Relaxed structures from a DFT study of O2 on P's site in free-standing monolayer phosphorene

They can include metastable forms and reference structures, such as a clean host or a free molecule. Learned potentials proposed many of the starting structures, and made any amorphous part.

A slab (O2P143, charge +2, net moment 1 μB), relaxed in r2SCAN+rVV10:
145
Lattice="19.7268 0 0 0 27.5215 0 0 0 18" pbc="T T F"
P 1.658 25.569 7.447
P 1.605 2.814 7.465
P 18.163 2.78 7.541
P 4.945 21.036 7.529
P 8.242 21.037 7.536
P 1.645 21.053 7.531
P 18.087 21.062 7.547
P 3.303 22.507 7.523
P 6.595 22.498 7.521
P 9.88 22.513 7.542
P 4.987 25.594 7.487
P 3.315 27.035 7.454
P 0.117 27.146 7.495
P 4.922 2.72 7.63
P 1.645 11.858 7.627
P 4.93 11.856 7.634
P 8.219 11.858 7.633
P 11.506 11.862 7.627
P 14.795 11.866 7.632
P 18.085 11.863 7.633
P 0.004 13.332 7.602
P 3.29 13.326 7.606
P 6.574 13.32 7.609
P 9.86 13.326 7.606
P 13.149 13.334 7.602
P 16.441 13.333 7.599
P 1.649 16.454 7.567
P 4.938 16.456 7.567
P 8.231 16.461 7.57
P 11.521 16.463 7.572
P 14.805 16.459 7.573
P 18.089 16.457 7.571
P 0.007 17.927 7.557
P 3.294 17.923 7.553
P 6.583 17.92 7.556
P 9.876 17.926 7.561
P 13.165 17.932 7.562
P 16.448 17.93 7.562
P 11.541 21.066 7.553
P 14.824 21.081 7.563
P 0.003 22.53 7.552
P 13.178 22.545 7.568
P 16.465 22.556 7.571
P 11.52 25.646 7.592
P 8.244 25.652 7.561
P 14.838 25.709 7.63
P 6.591 27.104 7.562
P 9.879 27.123 7.622
P 8.232 2.717 7.711
P 3.299 4.206 7.703
P 6.582 4.179 7.713
P 0.008 4.309 7.736
P 1.642 7.252 7.743
P 4.92 7.254 7.731
P 3.281 8.725 7.705
P 6.567 8.714 7.713
P 9.855 8.713 7.714
P 13.133 8.727 7.696
P 16.43 8.748 7.691
P 19.725 8.72 7.693
P 18.142 25.765 7.672
P 13.148 27.132 7.71
P 16.472 27.21 7.681
P 11.538 2.724 7.842
P 9.883 4.176 7.805
P 11.499 7.248 7.773
P 8.21 7.251 7.75
P 14.795 7.271 7.787
P 18.059 7.266 7.777
P 13.168 4.213 7.916
P 14.71 2.63 7.967
P 16.478 3.77 8.547
O 0.37 0.444 8.975
P 1.498 1.563 9.332
P 3.281 0.28 9.569
P 0.011 18.766 9.641
P 3.294 18.765 9.637
P 6.585 18.764 9.641
P 9.882 18.769 9.646
P 13.171 18.771 9.648
P 16.453 18.765 9.648
P 1.654 20.236 9.625
P 4.941 20.229 9.627
P 8.232 20.225 9.633
P 11.526 20.236 9.643
P 14.815 20.24 9.648
P 18.095 20.236 9.636
P 0.031 23.343 9.643
P 3.301 23.345 9.606
P 6.585 23.328 9.614
P 9.869 23.321 9.64
P 1.661 24.819 9.57
P 4.95 24.8 9.588
P 8.228 24.787 9.641
P 9.803 0.347 9.748
P 6.523 0.354 9.679
P 4.864 1.811 9.684
P 17.702 2.303 9.68
P 1.643 11.074 9.734
P 4.926 11.067 9.742
P 8.213 11.066 9.741
P 11.5 11.079 9.734
P 14.789 11.088 9.739
P 18.087 11.083 9.74
P 0.005 14.182 9.682
P 3.29 14.182 9.685
P 6.579 14.187 9.686
P 9.869 14.187 9.684
P 13.156 14.183 9.682
P 16.444 14.183 9.679
P 4.934 15.648 9.667
P 8.224 15.648 9.668
P 1.648 15.653 9.668
P 11.514 15.652 9.67
P 14.801 15.652 9.671
P 18.088 15.652 9.67
P 13.181 23.353 9.666
P 16.485 23.37 9.668
P 11.509 24.789 9.668
P 14.83 24.827 9.693
P 18.139 24.839 9.716
P 16.463 0.448 9.792
P 8.166 1.817 9.769
P 3.269 4.937 9.833
P 6.556 4.965 9.823
P 4.907 6.423 9.825
P 1.655 6.451 9.85
P 3.282 9.6 9.777
P 6.569 9.601 9.782
P 9.86 9.608 9.779
P 13.147 9.619 9.762
P 16.436 9.625 9.76
P 19.724 9.609 9.763
P 13.036 0.237 9.863
P 11.459 1.786 9.896
P 9.846 4.999 9.897
P 19.705 5.009 9.9
P 8.186 6.449 9.853
P 11.468 6.5 9.898
P 14.737 6.63 9.927
P 18.141 6.591 9.906
P 14.659 1.698 10.01
P 13.152 5.072 9.996
P 16.419 5.291 10.245
O 1.162 2.314 10.553

A slab (O2P143, charge +1), relaxed in r2SCAN+rVV10:
145
Lattice="19.7268 0 0 0 27.5215 0 0 0 18" pbc="T T F"
P 1.66 25.574 7.444
P 1.609 2.805 7.464
P 18.17 2.77 7.526
P 0.005 13.326 7.533
P 3.293 13.322 7.538
P 6.576 13.32 7.542
P 9.858 13.324 7.541
P 13.146 13.329 7.536
P 16.44 13.328 7.531
P 1.651 16.459 7.499
P 4.94 16.456 7.5
P 8.231 16.46 7.505
P 11.519 16.464 7.508
P 14.803 16.464 7.508
P 18.089 16.462 7.505
P 0.008 17.931 7.496
P 3.296 17.928 7.492
P 6.585 17.928 7.497
P 9.875 17.934 7.502
P 13.162 17.937 7.503
P 16.446 17.934 7.502
P 4.948 21.046 7.492
P 8.243 21.045 7.499
P 1.647 21.065 7.493
P 11.538 21.075 7.519
P 14.822 21.092 7.528
P 18.087 21.073 7.51
P 0.004 22.539 7.53
P 3.306 22.519 7.504
P 6.597 22.513 7.503
P 9.879 22.528 7.525
P 13.176 22.556 7.549
P 16.464 22.565 7.549
P 4.989 25.597 7.485
P 3.317 27.04 7.456
P 0.119 27.148 7.497
P 4.926 2.709 7.619
P -0.001 8.712 7.642
P 13.131 8.719 7.648
P 16.43 8.739 7.641
P 4.933 11.847 7.574
P 8.218 11.848 7.576
P 1.647 11.853 7.564
P 11.503 11.855 7.569
P 14.792 11.862 7.571
P 18.085 11.86 7.569
P 11.517 25.647 7.589
P 8.244 25.651 7.56
P 14.835 25.711 7.627
P 6.592 27.111 7.566
P 9.877 27.129 7.625
P 8.231 2.705 7.699
P 3.303 4.198 7.681
P 6.584 4.176 7.689
P 0.012 4.302 7.713
P 1.645 7.246 7.701
P 4.923 7.246 7.69
P 8.21 7.242 7.709
P 11.496 7.241 7.734
P 14.793 7.266 7.748
P 18.06 7.26 7.735
P 3.284 8.72 7.656
P 6.568 8.713 7.666
P 9.854 8.711 7.667
P 18.143 25.769 7.668
P 13.145 27.132 7.71
P 16.471 27.209 7.677
P 11.536 2.717 7.831
P 9.881 4.171 7.781
P 13.164 4.209 7.894
P 14.705 2.628 7.951
P 16.477 3.771 8.512
O 0.37 0.444 8.978
P 1.499 1.562 9.335
P 3.284 0.284 9.571
P 0.006 14.182 9.61
P 3.292 14.181 9.614
P 6.58 14.182 9.617
P 9.867 14.183 9.616
P 13.154 14.182 9.612
P 16.444 14.183 9.608
P 14.799 15.65 9.601
P 18.089 15.65 9.599
P 1.65 15.651 9.595
P 4.936 15.65 9.597
P 8.224 15.652 9.6
P 11.511 15.652 9.602
P 0.012 18.759 9.583
P 3.297 18.756 9.579
P 6.586 18.752 9.586
P 9.88 18.757 9.591
P 13.168 18.762 9.592
P 16.452 18.758 9.591
P 1.656 20.227 9.578
P 4.943 20.223 9.581
P 8.231 20.221 9.588
P 11.523 20.229 9.599
P 14.813 20.231 9.604
P 18.096 20.226 9.59
P 0.032 23.338 9.625
P 3.303 23.338 9.592
P 6.586 23.318 9.601
P 9.868 23.311 9.627
P 1.663 24.812 9.561
P 4.952 24.796 9.581
P 8.228 24.786 9.636
P 6.526 0.355 9.683
P 4.868 1.819 9.676
P 17.698 2.311 9.664
P -0.001 9.613 9.705
P 3.284 9.603 9.721
P 6.569 9.601 9.73
P 9.857 9.608 9.727
P 13.146 9.622 9.707
P 16.436 9.629 9.703
P 1.644 11.076 9.672
P 4.928 11.073 9.684
P 8.212 11.074 9.686
P 11.498 11.082 9.678
P 14.789 11.09 9.679
P 18.087 11.085 9.677
P 13.179 23.346 9.651
P 16.484 23.363 9.651
P 11.506 24.785 9.66
P 14.829 24.82 9.684
P 18.138 24.83 9.706
P 9.801 0.348 9.75
P 16.462 0.455 9.784
P 8.167 1.827 9.762
P 3.273 4.944 9.804
P 6.557 4.968 9.794
P 4.909 6.433 9.789
P 1.658 6.457 9.811
P 8.186 6.459 9.817
P 13.035 0.242 9.861
P 11.457 1.793 9.888
P 9.844 5.002 9.867
P 19.706 5.017 9.87
P 11.464 6.508 9.863
P 14.736 6.635 9.89
P 18.14 6.597 9.867
P 14.657 1.704 9.999
P 13.149 5.079 9.967
P 16.418 5.297 10.209
O 1.16 2.313 10.556

A slab (O2P143, charge +1), relaxed in r2SCAN+rVV10:
145
Lattice="19.7268 0 0 0 27.5215 0 0 0 18" pbc="T T F"
P 19.722 26.696 7.228
P 1.603 2.789 7.604
P 1.646 11.875 7.641
P 4.935 11.872 7.646
P 8.222 11.87 7.648
P 11.502 11.871 7.646
P 14.787 11.876 7.641
P 18.08 11.877 7.637
P 0 13.341 7.636
P 3.291 13.341 7.637
P 6.579 13.341 7.636
P 9.862 13.345 7.637
P 13.143 13.345 7.634
P 16.433 13.343 7.634
P 1.646 16.48 7.612
P 4.938 16.481 7.623
P 8.221 16.486 7.633
P 11.501 16.486 7.633
P 14.785 16.481 7.621
P 18.078 16.48 7.611
P -0.001 17.942 7.64
P 3.291 17.948 7.641
P 16.432 17.947 7.64
P 6.578 17.957 7.648
P 13.145 17.957 7.647
P 16.508 27.015 7.643
P 14.836 2.659 7.743
P 18.129 2.746 7.651
P 16.439 4.162 7.717
P 19.716 4.282 7.679
P 11.506 7.249 7.709
P 1.651 7.289 7.701
P 4.937 7.285 7.686
P 8.215 7.254 7.708
P 14.793 7.279 7.684
P 18.073 7.316 7.659
P 6.588 8.744 7.681
P 9.863 8.718 7.692
P 13.137 8.732 7.68
P 0.009 8.765 7.677
P 3.294 8.757 7.684
P 16.418 8.773 7.662
P 9.861 17.962 7.654
P 1.648 21.096 7.688
P 4.937 21.096 7.715
P 8.219 21.096 7.725
P 11.504 21.096 7.725
P 14.785 21.092 7.71
P 18.075 21.096 7.684
P 1.64 25.46 7.741
P 18.076 25.453 7.713
P 3.214 27.022 7.697
P 8.203 2.632 7.819
P 11.518 2.632 7.809
P 4.88 2.658 7.768
P 6.558 4.099 7.779
P 9.86 4.095 7.778
P 13.161 4.104 7.759
P 3.297 4.186 7.774
P -0.002 22.542 7.803
P 3.289 22.557 7.786
P 6.578 22.568 7.762
P 9.862 22.567 7.758
P 13.145 22.567 7.757
P 16.432 22.554 7.778
P 4.929 25.618 7.78
P 14.794 25.62 7.765
P 8.214 25.664 7.803
P 11.511 25.666 7.801
P 6.547 27.118 7.807
P 9.862 27.135 7.827
P 13.179 27.119 7.796
O 0.016 1.12 9.584
P 1.463 1.869 9.623
P 16.663 0.372 9.718
P 18.248 1.978 9.75
P 16.432 9.603 9.749
P 1.645 11.069 9.738
P 4.938 11.067 9.743
P 8.223 11.061 9.745
P 11.504 11.059 9.742
P 14.785 11.068 9.737
P 18.078 11.07 9.732
P -0.002 14.184 9.721
P 3.289 14.183 9.723
P 6.576 14.18 9.722
P 9.862 14.181 9.724
P 13.147 14.181 9.72
P 16.435 14.183 9.72
P 1.644 15.647 9.7
P 4.934 15.649 9.71
P 14.79 15.649 9.708
P 18.08 15.648 9.699
P 8.219 15.651 9.719
P 11.504 15.652 9.719
P 3.289 18.74 9.745
P 16.434 18.741 9.742
P 19.724 18.746 9.741
P 3.102 0.318 9.786
P 14.959 1.82 9.825
P 6.551 4.994 9.839
P 9.861 4.977 9.842
P 13.171 4.983 9.825
P 16.457 5.023 9.799
P 19.701 5.052 9.799
P 8.214 6.446 9.808
P 11.512 6.441 9.808
P 1.642 6.499 9.808
P 4.93 6.489 9.784
P 14.799 6.469 9.783
P 18.069 6.524 9.754
P 3.291 9.602 9.766
P 6.578 9.594 9.762
P 9.863 9.587 9.766
P 13.148 9.591 9.758
P 19.724 9.604 9.761
P 6.576 18.744 9.754
P 9.862 18.747 9.761
P 13.148 18.744 9.752
P 1.645 20.199 9.762
P 4.93 20.21 9.784
P 8.218 20.218 9.793
P 11.506 20.218 9.793
P 14.793 20.211 9.78
P 18.078 20.2 9.759
P 6.498 0.387 9.904
P 9.867 0.395 9.931
P 13.238 0.388 9.893
P 4.78 1.817 9.851
P 8.18 1.859 9.924
P 11.554 1.861 9.915
P 3.288 5.022 9.861
P 3.293 23.323 9.893
P 16.428 23.327 9.883
P 19.718 23.284 9.921
P 6.571 23.352 9.87
P 9.864 23.355 9.864
P 13.156 23.356 9.864
P 1.617 24.752 9.881
P 4.919 24.821 9.88
P 8.216 24.826 9.887
P 11.511 24.827 9.884
P 14.806 24.827 9.869
P 18.098 24.76 9.861
O 1.627 2.783 10.772

A slab (O2P143, charge +1, net moment 2 μB), relaxed in r2SCAN+rVV10:
145
Lattice="19.7268 0 0 0 27.5215 0 0 0 18" pbc="T T F"
P 18.218 2.573 7.409
P 1.62 2.756 7.469
P 1.666 25.549 7.529
P 3.332 27.006 7.514
P 4.939 2.693 7.643
P 19.706 4.205 7.627
P 1.628 11.867 7.634
P 4.913 11.869 7.641
P 8.202 11.876 7.645
P 11.489 11.881 7.644
P 18.069 11.868 7.648
P 3.271 13.338 7.63
P 6.556 13.338 7.634
P 9.845 13.346 7.634
P 13.139 13.345 7.639
P 16.428 13.341 7.639
P 19.713 13.34 7.632
P 1.642 16.469 7.627
P 4.932 16.47 7.629
P 8.225 16.475 7.635
P 11.516 16.476 7.638
P 14.8 16.471 7.638
P 18.083 16.47 7.634
P 0 17.94 7.636
P 3.287 17.938 7.631
P 6.578 17.936 7.637
P 9.872 17.94 7.643
P 13.161 17.944 7.645
P 16.442 17.942 7.643
P 4.951 21.036 7.632
P 8.249 21.038 7.641
P 1.647 21.058 7.632
P 18.089 21.069 7.647
P 3.309 22.507 7.627
P 6.602 22.498 7.629
P 5.003 25.566 7.573
P 0.131 27.142 7.564
P 6.605 27.081 7.631
P 8.241 2.713 7.734
P 3.302 4.16 7.692
P 6.583 4.164 7.714
P 1.612 7.244 7.692
P 4.896 7.257 7.707
P 8.192 7.263 7.739
P 3.251 8.721 7.682
P 6.543 8.72 7.698
P 9.834 8.729 7.711
P 13.118 8.746 7.712
P 19.686 8.707 7.689
P 16.409 8.76 7.712
P 14.781 11.873 7.655
P 11.547 21.071 7.66
P 14.828 21.089 7.667
P 0.006 22.535 7.652
P 9.886 22.515 7.653
P 13.183 22.551 7.676
P 16.468 22.563 7.672
P 8.262 25.635 7.651
P 11.537 25.644 7.689
P 14.849 25.715 7.717
P 18.148 25.769 7.746
P 9.892 27.111 7.693
P 16.479 27.217 7.742
P 9.884 4.179 7.816
P 11.482 7.271 7.772
P 14.775 7.285 7.801
P 18.017 7.255 7.769
P 13.159 27.135 7.777
P 11.556 2.75 7.857
P 14.738 2.657 7.946
P 13.191 4.23 7.922
P 16.535 3.852 8.375
O 0.4 0.414 9.044
P 1.513 1.558 9.366
P 3.301 0.282 9.612
P 17.724 2.389 9.567
P 6.541 0.364 9.733
P 4.879 1.815 9.709
P 1.621 11.057 9.73
P 4.9 11.057 9.739
P 8.187 11.068 9.744
P 11.478 11.086 9.745
P 3.278 14.173 9.719
P 6.566 14.178 9.72
P 9.856 14.18 9.722
P 13.146 14.176 9.728
P 16.436 14.173 9.728
P 19.722 14.172 9.722
P 1.637 15.642 9.718
P 4.921 15.641 9.719
P 8.212 15.641 9.723
P 11.504 15.643 9.726
P 14.793 15.642 9.728
P 18.08 15.642 9.723
P 0.009 18.763 9.728
P 3.292 18.759 9.723
P 6.585 18.755 9.73
P 9.882 18.761 9.736
P 13.172 18.766 9.739
P 16.453 18.761 9.737
P 1.652 20.232 9.722
P 4.941 20.223 9.726
P 8.232 20.219 9.733
P 11.527 20.229 9.744
P 14.815 20.236 9.748
P 18.094 20.233 9.734
P 3.309 23.342 9.708
P 6.596 23.327 9.719
P 9.882 23.326 9.748
P 0.034 23.358 9.739
P 1.674 24.823 9.657
P 4.96 24.799 9.683
P 8.239 24.791 9.738
P 9.825 0.377 9.802
P 16.491 0.536 9.819
P 8.178 1.834 9.8
P 3.246 4.927 9.8
P 6.534 4.978 9.811
P 19.649 4.956 9.795
P 1.597 6.398 9.777
P 4.874 6.425 9.798
P 8.163 6.462 9.841
P 3.259 9.586 9.758
P 6.547 9.598 9.769
P 9.838 9.615 9.778
P 13.123 9.626 9.783
P 16.418 9.623 9.786
P 19.708 9.588 9.763
P 14.771 11.09 9.762
P 18.078 11.072 9.751
P 13.193 23.368 9.77
P 16.494 23.389 9.766
P 11.518 24.8 9.77
P 14.839 24.846 9.788
P 18.147 24.861 9.798
P 13.068 0.295 9.912
P 11.476 1.825 9.916
P 9.829 5.021 9.897
P 11.45 6.516 9.893
P 18.106 6.558 9.899
P 14.685 1.775 9.993
P 13.147 5.113 9.994
P 14.708 6.691 9.965
P 16.351 5.301 10.286
O 1.201 2.312 10.591

A slab (O2P143, net moment 1 μB), relaxed in r2SCAN+rVV10:
145
Lattice="19.7268 0 0 0 27.5215 0 0 0 18" pbc="T T F"
P 3.34 26.99 7.434
P 1.586 2.739 7.45
P 1.675 25.531 7.454
P 5.01 25.549 7.482
P 8.267 25.62 7.545
P 0.146 27.12 7.504
P 6.607 27.072 7.517
P 4.889 2.702 7.555
P 8.193 2.707 7.578
P 11.48 2.716 7.631
P 3.249 4.172 7.638
P 6.541 4.171 7.596
P 9.834 4.183 7.616
P 4.899 7.276 7.643
P 8.188 7.286 7.635
P 11.477 7.292 7.634
P 14.769 7.294 7.644
P 6.54 8.748 7.644
P 9.831 8.758 7.634
P 13.122 8.764 7.629
P 16.42 8.758 7.643
P 1.636 11.867 7.635
P 4.922 11.87 7.631
P 8.209 11.872 7.628
P 11.498 11.872 7.627
P 14.788 11.87 7.629
P 18.077 11.867 7.633
P 3.279 13.338 7.626
P 6.566 13.341 7.622
P 9.854 13.342 7.621
P 13.145 13.34 7.622
P 16.434 13.338 7.624
P 19.721 13.337 7.627
P 1.65 16.46 7.602
P 4.941 16.459 7.601
P 8.234 16.46 7.602
P 11.524 16.463 7.606
P 14.806 16.462 7.608
P 18.09 16.462 7.607
P 0.007 17.93 7.6
P 3.296 17.928 7.593
P 6.588 17.927 7.594
P 9.88 17.931 7.598
P 13.167 17.935 7.6
P 16.449 17.934 7.604
P 4.961 21.026 7.566
P 8.263 21.03 7.572
P 1.653 21.053 7.573
P 11.555 21.063 7.589
P 14.837 21.089 7.606
P 18.093 21.067 7.593
P 0.011 22.53 7.596
P 3.318 22.499 7.562
P 6.612 22.492 7.555
P 9.898 22.516 7.573
P 13.189 22.549 7.598
P 16.476 22.565 7.613
P 11.555 25.65 7.587
P 14.869 25.73 7.649
P 9.894 27.105 7.569
P 13.176 27.148 7.633
P 14.752 2.706 7.693
P 13.121 4.186 7.655
P 16.396 4.167 7.664
P 19.657 4.166 7.717
P 1.62 7.268 7.67
P 18.06 7.283 7.65
P 3.258 8.744 7.653
P 19.711 8.744 7.658
P 18.149 25.773 7.702
P 16.499 27.233 7.71
P 18.034 2.683 7.859
O 0.43 0.386 8.986
P 1.546 1.523 9.325
P 3.331 0.254 9.539
P 6.554 0.366 9.614
P 4.886 1.809 9.613
P 3.324 23.341 9.638
P 6.613 23.327 9.638
P 1.684 24.815 9.585
P 4.976 24.798 9.596
P 8.247 24.805 9.639
P 9.829 0.393 9.664
P 13.095 0.414 9.731
P 8.178 1.85 9.652
P 11.451 1.877 9.714
P 6.542 4.963 9.698
P 9.828 4.989 9.712
P 13.113 5.016 9.741
P 16.392 5.022 9.744
P 4.894 6.423 9.723
P 8.176 6.446 9.718
P 11.461 6.473 9.725
P 14.754 6.494 9.739
P 18.06 6.466 9.739
P 3.273 9.583 9.737
P 6.556 9.582 9.729
P 9.843 9.585 9.722
P 13.131 9.586 9.719
P 16.422 9.585 9.73
P 19.711 9.583 9.742
P 1.63 11.053 9.729
P 4.915 11.054 9.724
P 8.2 11.054 9.72
P 11.488 11.055 9.718
P 14.778 11.054 9.721
P 18.068 11.054 9.727
P 0.001 14.177 9.71
P 3.288 14.179 9.709
P 6.577 14.18 9.705
P 9.865 14.178 9.705
P 13.152 14.175 9.706
P 16.44 14.175 9.709
P 1.645 15.648 9.697
P 4.933 15.649 9.695
P 8.223 15.648 9.696
P 11.511 15.646 9.698
P 14.797 15.644 9.7
P 18.084 15.646 9.7
P 0.016 18.769 9.683
P 3.303 18.765 9.676
P 6.597 18.76 9.679
P 9.891 18.765 9.682
P 13.177 18.773 9.685
P 16.456 18.768 9.69
P 1.662 20.237 9.665
P 4.953 20.229 9.664
P 8.243 20.23 9.669
P 11.532 20.24 9.679
P 14.819 20.244 9.69
P 18.099 20.238 9.68
P 9.896 23.344 9.659
P 0.042 23.353 9.68
P 13.193 23.375 9.686
P 16.489 23.398 9.704
P 11.531 24.825 9.674
P 14.833 24.857 9.717
P 18.154 24.857 9.747
P 16.416 0.502 9.819
P 14.714 1.897 9.796
P 3.25 4.945 9.751
P 19.704 4.987 9.804
P 1.629 6.451 9.768
P 17.877 2.129 9.988
O 1.241 2.257 10.566

A slab (O2P143, net moment 1 μB), relaxed in r2SCAN+rVV10:
145
Lattice="19.7268 0 0 0 27.5215 0 0 0 18" pbc="T T F"
P 0.001 26.812 7.177
P 18.062 25.497 7.542
P 0 13.339 7.649
P 16.434 13.339 7.649
P 1.647 16.463 7.62
P 4.937 16.465 7.629
P 8.222 16.47 7.635
P 11.503 16.47 7.634
P 14.788 16.465 7.626
P 18.079 16.463 7.618
P 0 17.929 7.615
P 3.292 17.933 7.622
P 6.578 17.939 7.633
P 9.862 17.943 7.634
P 13.147 17.939 7.63
P 16.434 17.933 7.618
P 18.071 21.049 7.601
P 1.656 21.05 7.605
P 4.942 21.064 7.645
P 14.784 21.063 7.638
P 0 22.507 7.63
P 3.294 22.526 7.646
P 16.432 22.525 7.636
P 1.662 25.494 7.562
P 3.208 27.077 7.649
P 16.517 27.081 7.594
P 1.597 2.807 7.655
P 18.131 2.765 7.695
P 19.714 4.301 7.728
P 1.651 7.287 7.749
P 4.936 7.285 7.729
P 8.214 7.257 7.748
P 11.505 7.253 7.748
P 14.793 7.28 7.726
P 18.073 7.313 7.709
P 6.587 8.745 7.717
P 9.861 8.721 7.726
P 13.138 8.734 7.716
P 0.009 8.763 7.712
P 3.292 8.757 7.719
P 16.42 8.772 7.698
P 1.645 11.869 7.667
P 4.934 11.868 7.671
P 8.221 11.867 7.673
P 11.503 11.867 7.671
P 14.788 11.871 7.667
P 18.081 11.871 7.663
P 3.29 13.338 7.653
P 6.578 13.338 7.656
P 9.862 13.339 7.657
P 13.144 13.341 7.653
P 8.222 21.082 7.656
P 11.504 21.083 7.653
P 6.575 22.548 7.665
P 13.152 22.547 7.657
P 9.863 22.555 7.672
P 4.921 25.67 7.687
P 8.214 25.693 7.728
P 11.513 25.696 7.725
P 14.808 25.676 7.67
P 13.175 27.155 7.747
P 4.878 2.673 7.802
P 8.201 2.656 7.839
P 11.516 2.658 7.826
P 14.833 2.679 7.771
P 6.551 4.118 7.82
P 9.858 4.118 7.815
P 13.162 4.126 7.795
P 3.294 4.198 7.824
P 16.44 4.178 7.761
P 6.553 27.152 7.76
P 9.862 27.162 7.784
O 0.009 1.145 9.644
P 16.66 0.368 9.693
P 1.466 1.872 9.665
P -0.001 14.185 9.73
P 3.287 14.184 9.734
P 6.576 14.183 9.737
P 9.863 14.183 9.738
P 13.148 14.184 9.734
P 16.437 14.184 9.73
P 1.643 15.652 9.715
P 4.932 15.652 9.722
P 8.22 15.653 9.727
P 11.505 15.654 9.726
P 14.793 15.652 9.719
P 18.081 15.653 9.713
P -0.002 18.759 9.702
P 3.287 18.757 9.711
P 6.578 18.758 9.724
P 9.864 18.766 9.725
P 13.149 18.759 9.721
P 16.438 18.757 9.707
P 1.643 20.225 9.697
P 4.932 20.225 9.727
P 8.218 20.233 9.735
P 11.509 20.233 9.733
P 14.794 20.227 9.721
P 18.081 20.225 9.693
P 3.272 23.334 9.742
P 16.452 23.339 9.73
P 19.719 23.299 9.727
P 1.607 24.785 9.696
P 14.824 24.824 9.749
P 18.111 24.794 9.682
P 3.097 0.307 9.763
P 14.95 1.812 9.838
P 18.238 1.982 9.787
P 16.455 5.029 9.847
P 4.929 6.5 9.829
P 8.213 6.456 9.849
P 11.511 6.452 9.849
P 14.797 6.478 9.827
P 18.068 6.532 9.809
P 3.29 9.608 9.797
P 6.577 9.6 9.794
P 9.862 9.594 9.796
P 13.149 9.598 9.79
P 16.433 9.609 9.781
P 19.724 9.609 9.792
P 1.644 11.077 9.769
P 4.937 11.074 9.772
P 8.222 11.067 9.772
P 11.504 11.065 9.769
P 14.786 11.074 9.766
P 18.078 11.077 9.763
P 6.561 23.355 9.761
P 9.866 23.356 9.77
P 13.171 23.36 9.752
P 4.906 24.816 9.762
P 8.212 24.821 9.796
P 11.519 24.822 9.791
P 6.501 0.368 9.875
P 9.867 0.382 9.902
P 13.235 0.373 9.862
P 4.784 1.8 9.869
P 8.179 1.844 9.927
P 11.554 1.847 9.915
P 3.289 5.029 9.914
P 6.55 5.003 9.885
P 9.86 4.986 9.882
P 13.168 4.991 9.866
P 19.702 5.06 9.85
P 1.643 6.508 9.86
O 1.659 2.77 10.823

A slab (O2P143, net moment 1 μB), relaxed in r2SCAN+rVV10:
145
Lattice="19.7268 0 0 0 27.5215 0 0 0 18" pbc="T T F"
P 1.5 2.571 7.4
P 18.101 2.752 7.475
P 18.053 25.548 7.513
P 16.387 27.005 7.503
P 14.781 2.686 7.635
P 0.014 4.201 7.625
P 1.652 11.857 7.636
P 4.941 11.861 7.642
P 8.234 11.866 7.632
P 11.52 11.861 7.635
P 14.806 11.855 7.632
P 18.092 11.855 7.624
P 0.007 13.327 7.614
P 3.294 13.328 7.618
P 6.584 13.333 7.618
P 9.878 13.337 7.615
P 13.164 13.329 7.617
P 16.448 13.327 7.613
P 1.638 16.461 7.598
P 4.922 16.462 7.601
P 8.207 16.464 7.601
P 11.496 16.462 7.599
P 14.788 16.459 7.595
P 18.078 16.46 7.594
P 3.279 17.933 7.603
P 6.562 17.935 7.603
P 9.85 17.933 7.602
P 13.142 17.929 7.598
P 16.432 17.93 7.594
P 19.72 17.931 7.598
P 11.472 21.032 7.602
P 14.769 21.033 7.595
P 1.632 21.067 7.609
P 4.895 21.087 7.626
P 8.176 21.066 7.619
P 18.073 21.057 7.596
P 6.541 22.549 7.64
P 9.836 22.516 7.619
P 13.118 22.499 7.599
P 16.41 22.506 7.6
P 19.715 22.533 7.622
P 3.253 22.56 7.638
P 11.46 25.629 7.63
P 14.718 25.563 7.557
P 13.116 27.081 7.617
P 19.588 27.139 7.552
P 11.482 2.703 7.721
P 13.138 4.162 7.702
P 16.418 4.154 7.688
P 14.823 7.25 7.704
P 18.107 7.238 7.693
P 11.529 7.255 7.732
P 0.035 8.697 7.688
P 3.313 8.748 7.709
P 6.605 8.737 7.706
P 9.887 8.727 7.708
P 13.177 8.718 7.697
P 16.469 8.716 7.682
P 8.188 25.638 7.663
P 4.875 25.71 7.691
P 1.572 25.767 7.723
P 9.831 27.112 7.674
P 3.243 27.213 7.72
P 8.166 2.743 7.843
P 9.839 4.175 7.801
P 1.704 7.246 7.771
P 4.947 7.276 7.801
P 8.243 7.261 7.767
P 6.566 27.131 7.754
P 4.986 2.658 7.929
P 6.534 4.23 7.913
P 3.186 3.848 8.366
O 19.323 0.404 9.037
P 18.208 1.546 9.368
P 16.416 0.275 9.603
P 1.999 2.379 9.554
P 18.046 24.812 9.635
P 13.177 0.354 9.721
P 14.838 1.81 9.697
P 1.644 11.068 9.74
P 8.244 11.083 9.735
P 11.534 11.068 9.737
P 14.819 11.055 9.732
P 18.1 11.054 9.722
P -0.001 14.171 9.697
P 3.287 14.173 9.7
P 6.577 14.174 9.7
P 9.865 14.176 9.698
P 13.154 14.175 9.698
P 16.442 14.171 9.696
P 1.642 15.64 9.689
P 4.93 15.641 9.692
P 8.219 15.644 9.691
P 11.509 15.644 9.69
P 14.798 15.642 9.686
P 18.083 15.641 9.685
P 13.135 18.746 9.689
P 3.27 18.756 9.694
P 6.551 18.758 9.694
P 9.84 18.751 9.693
P 16.427 18.753 9.683
P 19.712 18.757 9.687
P 1.628 20.226 9.692
P 4.908 20.229 9.704
P 8.196 20.224 9.701
P 11.489 20.215 9.692
P 14.778 20.217 9.686
P 18.068 20.225 9.682
P 9.839 23.313 9.716
P 13.122 23.314 9.691
P 16.41 23.331 9.683
P 19.688 23.349 9.71
P 3.229 23.38 9.732
P 6.53 23.357 9.736
P 8.205 24.792 9.741
P 11.482 24.785 9.715
P 14.758 24.789 9.662
P 9.896 0.367 9.784
P 3.233 0.528 9.798
P 11.541 1.831 9.785
P 0.071 4.95 9.793
P 16.472 4.919 9.795
P 13.185 4.966 9.8
P 14.844 6.419 9.794
P 18.122 6.391 9.775
P 11.557 6.456 9.832
P 0.013 9.585 9.758
P 3.304 9.619 9.779
P 6.6 9.621 9.773
P 9.885 9.608 9.772
P 13.173 9.591 9.765
P 16.461 9.581 9.755
P 4.952 11.086 9.75
P 1.576 24.85 9.77
P 4.884 24.838 9.757
P 6.654 0.287 9.89
P 8.246 1.82 9.898
P 9.894 5.006 9.883
P 1.616 6.549 9.901
P 8.277 6.509 9.887
P 5.038 1.768 9.972
P 6.579 5.102 9.986
P 5.016 6.68 9.963
P 3.373 5.291 10.282
O 18.522 2.288 10.6
